Relaxed point defects in TeWO6 (R-3)

Each is one defect in a periodic cell, named by the atoms that it adds and removes. Nearby atoms may have rearranged, and its site needn't be the most stable one. Unless it was free, the lattice is the bulk crystal's, which may come from another functional.

One O vacancy (O47Te8W8), relaxed in r2SCAN:
63
Lattice="5.0698 8.7811 0 5.0698 -8.7811 0 0 5.8541 -8.7425" pbc="T T T"
Te 5.073 -2.914 -8.728
Te 7.599 1.481 -8.73
Te 5.065 5.89 -8.72
O 4.517 -1.442 -7.676
O 4.002 1.191 -7.662
O 1.908 2.844 -7.707
O 6.61 9.006 -7.695
O 4.099 10.002 -7.686
O 6.607 0.302 -7.603
O 7.097 2.952 -7.627
O 9.149 4.688 -7.625
O 1.553 5.613 -7.568
O 6.593 5.599 -7.627
O 4.525 7.329 -7.625
O 4.007 4.756 -7.54
W 2.433 4.18 -6.715
W 5.053 0.004 -6.542
W 7.609 4.416 -6.544
W 5.069 8.835 -6.541
O 3.484 -0.243 -5.476
O 5.509 1.538 -5.512
O 8.639 3.227 -5.475
O 8.133 5.877 -5.463
O 3.574 8.622 -5.507
O 5.682 10.327 -5.518
O 5.97 -1.125 -5.435
O 3.509 3.351 -5.438
O 6.083 4.14 -5.449
O 1.037 4.205 -5.436
O 6.053 7.623 -5.436
Te 2.604 7.167 -4.491
Te 5.081 -5.833 -4.361
Te 2.529 -1.444 -4.358
Te 5.073 2.964 -4.351
O 7.167 -0.119 -3.356
O 4.519 -4.4 -3.255
O 4.069 -1.73 -3.261
O 9.15 1.687 -3.346
O 4.045 1.771 -3.286
O 6.609 2.578 -3.305
O 1.524 2.678 -3.251
O 4.537 4.43 -3.292
O 2.006 0.017 -3.248
O 6.644 6.131 -3.242
O 4.165 7.088 -3.2
O 6.592 -2.649 -3.146
W 7.618 1.327 -2.278
W 5.071 -2.923 -2.176
W 2.536 1.479 -2.173
W 5.084 5.898 -2.164
O 8.219 2.803 -1.185
O 3.501 -3.243 -1.08
O 8.637 0.2 -1.139
O 3.539 0.295 -1.082
O 6.097 1.127 -1.15
O 1.006 1.193 -1.076
O 3.049 2.937 -1.084
O 6.087 4.591 -1.138
O 3.545 5.582 -1.095
O 6.044 -4.122 -1.039
O 5.516 -1.485 -1
O 5.672 7.288 -0.991
Te 7.63 4.214 -0.13
